Relaxed crystal structures

CoZnIn2 (P42/mnm), relaxed in r2SCAN:
{"group": "P4_2/mnm", "cell": {"a": 6.523, "c": 6.998}, "sites": [["Co", "4f", 0.3505, 0.3505, 0], ["Zn", "4c", 0, 0.5, 0], ["In", "8j", 0.1662, 0.1662, 0.2652]]}

MgCoIn2 (P42/mnm), relaxed in PBEsol:
{"group": "P4_2/mnm", "cell": {"a": 6.834, "c": 6.606}, "sites": [["Co", "4f", 0.3598, 0.3598, 0], ["Mg", "4c", 0, 0.5, 0], ["In", "8j", 0.1616, 0.1616, 0.2546]]}

Co4Sn6Te3S3 (R-3), relaxed in r2SCAN:
{"group": "R-3", "cell": {"a": 12.562, "c": 15.082}, "sites": [["Co", "6c", 0, 0, 0.2484], ["Co", "18f", 0.6558, 0.8298, 0.5945], ["Sn", "18f", 0.8464, 0.0127, 0.1518], ["Sn", "18f", 0.9502, 0.2255, 0.5501], ["S", "18f", 0.9424, 0.2126, 0.0604], ["Te", "18f", 0.8351, 0.0098, 0.6666]]}

Co4Sn3Sb6S3 (R-3), relaxed in r2SCAN:
{"group": "R-3", "cell": {"a": 12.518, "c": 15.048}, "sites": [["Co", "6c", 0, 0, 0.2485], ["Co", "18f", 0.6573, 0.8312, 0.5915], ["Sn", "18f", 0.8464, 0.0141, 0.1539], ["Sb", "18f", 0.9444, 0.2224, 0.5563], ["S", "18f", 0.9404, 0.2121, 0.0589], ["Sb", "18f", 0.8361, 0.0062, 0.6661]]}

Co4Sn6Te3S3 (P-1), no spin, relaxed in r2SCAN:
{"group": "P-1", "cell": {"a": 8.69, "b": 9.092, "c": 8.733, "alpha": 90, "beta": 90.32, "gamma": 90.72}, "sites": [["Co", "2i", 0.2641, 0.2459, 0.2542], ["Co", "2i", 0.2686, 0.7616, 0.7612], ["Co", "2i", 0.7558, 0.2488, 0.7688], ["Co", "2i", 0.76, 0.7571, 0.2488], ["Sn", "2i", 0.9989, 0.2934, 0.1407], ["Sn", "2i", 0.1704, 0.9971, 0.3188], ["Sn", "2i", 0.3438, 0.148, 0.9992], ["Sn", "2i", 0.501, 0.8246, 0.3493], ["Sn", "2i", 0.3258, 0.4989, 0.8266], ["Sn", "2i", 0.8196, 0.3332, 0.5012], ["S", "2i", 0.0026, 0.313, 0.8534], ["S", "2i", 0.5043, 0.8387, 0.6544], ["Te", "2i", 0.8407, 0.004, 0.3365], ["S", "2i", 0.3439, 0.8483, -0.0002], ["Te", "2i", 0.6588, 0.5022, 0.8385], ["Te", "2i", 0.8392, 0.6543, 0.5013]]}

Co4Sn6Te3S3 (R3), relaxed in r2SCAN:
{"group": "R3", "cell": {"a": 12.464, "c": 15.284}, "sites": [["Co", "3a", 0, 0, 0.2572], ["Co", "3a", 0, 0, 0.7418], ["Co", "9b", 0.6745, 0.8372, 0.6039], ["Co", "9b", 0.339, 0.1619, 0.4215], ["Sn", "9b", 0.845, 0.0127, 0.1617], ["Sn", "9b", 0.1706, 1.0057, 0.838], ["Sn", "9b", 0.9393, 0.2024, 0.5693], ["Sn", "9b", 0.0475, 0.7798, 0.4595], ["S", "9b", 0.9393, 0.2203, 0.071], ["Te", "9b", 0.0606, 0.7891, 0.947], ["S", "9b", 0.8371, 0.006, 0.6735], ["Te", "9b", 0.1619, 0.9849, 0.343]]}
